Relaxed crystal structures

KInTe (Cmcm), relaxed in HSEsol:
{"group": "Cmcm", "cell": {"a": 4.356, "b": 18.539, "c": 5.275}, "sites": [["K", "4c", 0, 0.1722, 0.25], ["In", "4c", 0, 0.9699, 0.25], ["Te", "4c", 0, 0.3648, 0.25]]}

KInTe2 (I4/mcm), relaxed in HSEsol:
{"group": "I4/mcm", "cell": {"a": 8.58, "c": 7.281}, "sites": [["K", "4a", 0, 0, 0.25], ["In", "4b", 0, 0.5, 0.25], ["Te", "8h", 0.1754, 0.6754, 0]]}

KAuTe (P63/mmc), relaxed in HSEsol:
{"group": "P6_3/mmc", "cell": {"a": 4.653, "c": 9.778}, "sites": [["K", "2a", 0, 0, 0], ["Au", "2c", "1/3", "2/3", 0.25], ["Te", "2d", "1/3", "2/3", 0.75]]}

K2Ag3InTe4 (P42/mcm), relaxed in HSEsol:
{"group": "P4_2/mcm", "cell": {"a": 6.319, "c": 15.123}, "sites": [["K", "4i", 0.2447, 0.2447, 0], ["In", "2b", 0, 0, 0.25], ["Ag", "2d", 0.5, 0.5, 0.25], ["Ag", "4e", 0, 0.5, 0.25], ["Te", "8o", 0.2455, 0.2455, 0.3673]]}

K2SnTe5 (I4/mcm), relaxed in HSEsol:
{"group": "I4/mcm", "cell": {"a": 8.445, "c": 15.198}, "sites": [["K", "4a", 0, 0, 0.25], ["K", "4c", 0, 0, 0], ["Sn", "4b", 0, 0.5, 0.25], ["Te", "4d", 0, 0.5, 0], ["Te", "16l", 0.1809, 0.6809, 0.1365]]}

K2Ag3InTe4 (P42/nnm), relaxed in HSEsol:
{"group": "P4_2/nnm", "origin": 1, "cell": {"a": 6.324, "c": 15.049}, "sites": [["K", "4f", 0.75, 0.75, 0.75], ["In", "2a", 0, 0, 0], ["Ag", "2b", 0, 0, 0.5], ["Ag", "4c", 0, 0.5, 0], ["Te", "8m", 0.2445, 0.2445, 0.118]]}

K2Li3InTe4 (P42/nnm), relaxed in HSEsol:
{"group": "P4_2/nnm", "origin": 1, "cell": {"a": 6.368, "c": 14.799}, "sites": [["K", "4f", 0.75, 0.75, 0.75], ["In", "2a", 0, 0, 0], ["Li", "2b", 0, 0, 0.5], ["Li", "4c", 0, 0.5, 0], ["Te", "8m", 0.2478, 0.2478, 0.1113]]}

KAuTe2 (P4/mbm), relaxed in HSEsol:
{"group": "P4/mbm", "cell": {"a": 8.163, "c": 3.956}, "sites": [["K", "2a", 0, 0, 0], ["Au", "2d", 0, 0.5, 0], ["Te", "4h", 0.1516, 0.6516, 0.5]]}

K2Li3InTe4 (P-3m1), relaxed in HSEsol:
{"group": "P-3m1", "cell": {"a": 9.242, "c": 8.243}, "sites": [["K", "1a", 0, 0, 0], ["K", "3e", 0.5, 0, 0], ["In", "2d", "1/3", "2/3", 0.6218], ["Li", "6i", 0.8328, 0.1672, 0.6186], ["Te", "2d", "1/3", "2/3", 0.2843], ["Te", "6i", 0.833, 0.167, 0.276]]}

K2Li3InTe4 (Pmc21), relaxed in HSEsol:
{"group": "Pmc2_1", "cell": {"a": 9.091, "b": 11.771, "c": 11.193}, "sites": [["K", "2a", 0, 0.0673, 0.2454], ["K", "2b", 0.5, 0.0694, 0.2602], ["K", "4c", 0.2477, 0.5682, 0.2463], ["In", "2a", 0, 0.3487, 0.0428], ["Li", "2b", 0.5, 0.3638, 0.044], ["Li", "4c", 0.2545, 0.8566, 0.4547], ["Li", "2a", 0, 0.7866, 0.0949], ["In", "2b", 0.5, 0.7999, 0.092], ["Li", "4c", 0.2456, 0.3051, 0.4057], ["Te", "2a", 0, 0.4243, 0.4779], ["Te", "2b", 0.5, 0.4109, 0.4789], ["Te", "4c", 0.2453, 0.9109, 0.0164], ["Te", "2a", 0, 0.7882, 0.3404], ["Te", "2b", 0.5, 0.7792, 0.3382], ["Te", "4c", 0.2535, 0.2829, 0.1607]]}

K2Li3InTe4 (Ibam), relaxed in HSEsol:
{"group": "Ibam", "cell": {"a": 6.343, "b": 12.665, "c": 14.987}, "sites": [["K", "8j", 0.7538, 0.1169, 0], ["In", "4a", 0, 0, 0.25], ["Li", "4b", 0.5, 0, 0.25], ["Li", "8g", 0, 0.2553, 0.25], ["Te", "16k", 0.2454, 0.1256, 0.1396]]}
